Relaxed structures: I41/amd LuPO4(110) on P-31m BaSb2O6(11-20)

2 cells of LuPO4(110) on 1 of BaSb2O6(11-20), with [001] along [0001]; the film is strained by −2.6% and −3.0% in the plane and +3.6% along its normal. The learned potential PET-MAD placed the film on the substrate, for up to three pairs of terminations. DFT then relaxed up to 6 Å on each side of the interface, with the rest of the substrate held and the rest of the film rigid, and the same atoms of each slab alone.

The interface (7 Ba, 16 Lu, 106 O, 16 P and 14 Sb atoms), relaxed in r2SCAN+rVV10:
159
Lattice="5.7583 0 0 0 9.2031 0 0 0 51.84" pbc="T T F"
O 3.975 1.765 6.755
O 3.968 7.436 6.751
O 4.524 4.601 7.571
Ba 5.619 9.2 7.78
Sb 3.295 3.063 7.881
Sb 3.294 6.137 7.88
O 2.006 4.6 7.952
O 1.864 1.932 8.819
O 1.864 7.271 8.818
O 4.148 2.797 9.628
O 4.148 6.406 9.625
O 3.994 0 9.873
Ba 0.183 4.601 10.299
Sb 2.878 1.539 10.51
Sb 2.878 7.663 10.509
O 1.72 -0.001 11.047
O 1.754 2.828 11.533
O 1.754 6.376 11.533
O 4 1.768 12.153
O 4 7.435 12.153
O 4 4.602 12.559
Ba 0 0 13.174
Sb 2.879 3.068 13.174
Sb 2.879 6.135 13.174
O 1.758 4.602 13.789
O 1.758 1.768 14.195
O 1.758 7.435 14.195
O 4 2.833 14.81
O 4 6.37 14.81
O 4 0 15.216
Sb 2.879 1.534 15.831
Ba 0 4.602 15.831
Sb 2.879 7.669 15.831
O 1.758 0 16.445
O 1.758 2.833 16.852
O 1.758 6.37 16.852
O 4 1.768 17.466
O 4 7.435 17.466
O 4 4.602 17.873
Ba 0 0 18.487
Sb 2.879 3.068 18.487
Sb 2.879 6.135 18.487
O 1.758 4.602 19.102
O 1.802 7.473 19.482
O 1.773 1.789 19.558
O 4.043 2.787 20.046
O 3.991 6.328 20.174
O 4.071 9.13 20.632
Sb 2.967 1.51 21.142
Ba 5.753 4.412 21.195
Sb 2.855 7.622 21.171
O 1.776 0.007 21.706
O 1.643 6.308 22.047
O 1.846 2.687 22.317
O 4.3 1.998 22.548
O 3.659 7.543 23.02
O 3.892 4.808 23.145
Ba 0.048 9.082 23.659
Sb 3.132 3.122 23.76
Sb 2.503 6.136 23.85
O 1.842 4.364 24.582
O 0.965 6.829 24.739
O 3.324 1.872 25.078
O 3.297 6.359 25.716
O 0.149 1.416 25.792
O 5.046 4.512 25.902
O 2.121 9.041 26.116
Lu 1.131 5.544 26.614
P 4.105 5.406 26.667
P 1.119 0.755 26.788
Lu 3.946 0.94 26.878
O 3.013 4.668 27.458
O 4.977 6.335 27.526
O 1.97 1.754 27.617
O 0.108 0.014 27.701
O 4.466 2.414 28.339
O 1.611 6.929 28.325
O 0.63 4.097 28.378
O 3.502 8.646 28.446
Lu 2.525 3.211 29.202
P 5.432 3.239 29.207
Lu 5.416 7.746 29.233
P 2.536 7.756 29.224
O 4.455 4.067 30.049
O 0.593 2.361 30.063
O 3.483 6.879 30.053
O 1.581 8.574 30.101
O 4.931 0.023 30.843
O 3.026 1.716 30.817
O 2.048 4.627 30.838
O 0.143 6.311 30.831
Lu 1.095 0.875 31.683
P 3.974 0.874 31.686
P 1.095 5.476 31.686
Lu 3.974 5.476 31.683
O 3.037 0.02 32.538
O 4.912 1.728 32.538
O 0.157 4.622 32.538
O 2.033 6.33 32.538
O 1.597 2.321 33.29
O 3.473 4.027 33.288
O 4.476 6.923 33.29
O 0.594 8.629 33.288
P 2.535 3.175 34.142
Lu 5.415 3.176 34.145
Lu 2.535 7.777 34.145
P 5.414 7.777 34.142
O 3.481 2.353 35.01
O 1.586 4 35.006
O 0.602 6.954 35.01
O 4.466 8.602 35.006
O 2.042 0.052 35.731
O 0.146 1.698 35.736
O 4.921 4.654 35.731
O 3.025 6.3 35.736
P 1.095 0.874 36.6
Lu 3.974 0.875 36.597
Lu 1.095 5.476 36.597
P 3.974 5.476 36.6
O 0.157 0.02 37.453
O 2.033 1.728 37.452
O 3.037 4.622 37.453
O 4.912 6.33 37.452
O 4.476 2.321 38.204
O 0.594 4.027 38.202
O 1.597 6.923 38.204
O 3.473 8.629 38.202
Lu 2.535 3.176 39.059
P 5.414 3.175 39.056
P 2.535 7.777 39.056
Lu 5.415 7.777 39.059
O 0.595 2.326 39.912
O 4.473 4.022 39.913
O 3.474 6.928 39.912
O 1.594 8.624 39.913
O 4.924 0.028 40.693
O 3.024 1.713 40.688
O 2.045 4.629 40.693
O 0.145 6.315 40.688
P 3.974 0.873 41.535
P 1.095 5.475 41.535
Lu 1.096 0.879 41.587
Lu 3.975 5.48 41.587
O 4.903 1.756 42.372
O 0.164 4.598 42.376
O 2.024 6.358 42.372
O 3.043 9.2 42.376
O 1.65 2.25 43.273
O 3.422 4.112 43.284
O 4.529 6.851 43.273
O 0.543 8.713 43.284
Lu 5.415 3.176 43.958
Lu 2.535 7.778 43.958
P 2.535 3.177 44.184
P 5.414 7.779 44.184
O 3.609 2.446 44.983
O 1.457 3.902 44.986
O 0.73 7.048 44.983
O 4.337 8.503 44.986

The strained slab of I41/amd LuPO4(110) alone (16 Lu, 64 O and 16 P atoms), relaxed in r2SCAN+rVV10:
96
Lattice="5.7583 0 0 0 9.2031 0 0 0 33.6" pbc="T T F"
O 2.171 0.14 7.272
O 0.013 1.593 7.271
O 5.051 4.742 7.272
O 2.892 6.195 7.271
P 1.092 0.868 8.069
P 3.971 5.47 8.069
Lu 3.971 0.868 8.286
Lu 1.092 5.47 8.286
O 1.987 1.798 8.969
O 3.076 4.543 8.971
O 4.866 6.399 8.969
O 0.197 9.144 8.971
O 4.472 2.295 9.833
O 0.591 4.044 9.834
O 1.593 6.897 9.833
O 3.47 8.646 9.834
Lu 2.532 3.169 10.634
Lu 5.411 7.771 10.634
P 5.411 3.169 10.674
P 2.532 7.771 10.675
O 0.612 2.328 11.515
O 4.452 4.009 11.516
O 3.491 6.929 11.515
O 1.573 8.611 11.517
O 4.925 0.026 12.264
O 3.018 1.709 12.263
O 2.045 4.628 12.264
O 0.139 6.311 12.263
Lu 1.093 0.869 13.118
P 3.971 0.868 13.121
P 1.092 5.469 13.121
Lu 3.972 5.47 13.118
O 3.034 0.014 13.973
O 4.909 1.722 13.973
O 0.154 4.616 13.973
O 2.03 6.324 13.973
O 1.594 2.315 14.725
O 3.47 4.021 14.723
O 4.473 6.916 14.725
O 0.591 8.623 14.723
P 2.532 3.169 15.576
Lu 5.412 3.17 15.58
Lu 2.533 7.771 15.58
P 5.411 7.771 15.576
O 3.478 2.346 16.445
O 1.584 3.994 16.441
O 0.599 6.948 16.445
O 4.463 8.596 16.441
O 2.039 0.046 17.166
O 0.143 1.692 17.17
O 4.918 4.648 17.166
O 3.022 6.294 17.17
P 1.092 0.868 18.035
Lu 3.972 0.869 18.032
Lu 1.093 5.47 18.032
P 3.971 5.469 18.035
O 0.154 0.014 18.887
O 2.03 1.722 18.887
O 3.034 4.616 18.887
O 4.909 6.324 18.887
O 4.473 2.315 19.639
O 0.591 4.021 19.637
O 1.594 6.916 19.639
O 3.47 8.623 19.637
Lu 2.533 3.17 20.494
P 5.411 3.169 20.491
P 2.532 7.771 20.491
Lu 5.412 7.771 20.494
O 0.592 2.32 21.347
O 4.47 4.016 21.348
O 3.471 6.921 21.347
O 1.591 8.618 21.348
O 4.922 0.021 22.128
O 3.021 1.707 22.122
O 2.042 4.623 22.128
O 0.142 6.309 22.122
Lu 1.093 0.873 23.022
P 3.972 0.867 22.97
P 1.092 5.469 22.97
Lu 3.972 5.474 23.022
O 4.9 1.75 23.807
O 0.162 4.592 23.81
O 2.021 6.352 23.807
O 3.041 9.194 23.81
O 1.647 2.244 24.707
O 3.42 4.106 24.718
O 4.527 6.845 24.707
O 0.54 8.707 24.718
Lu 5.412 3.17 25.393
Lu 2.533 7.772 25.393
P 2.532 3.171 25.619
P 5.411 7.773 25.619
O 3.607 2.44 26.418
O 1.454 3.896 26.42
O 0.727 7.042 26.418
O 4.334 8.497 26.42
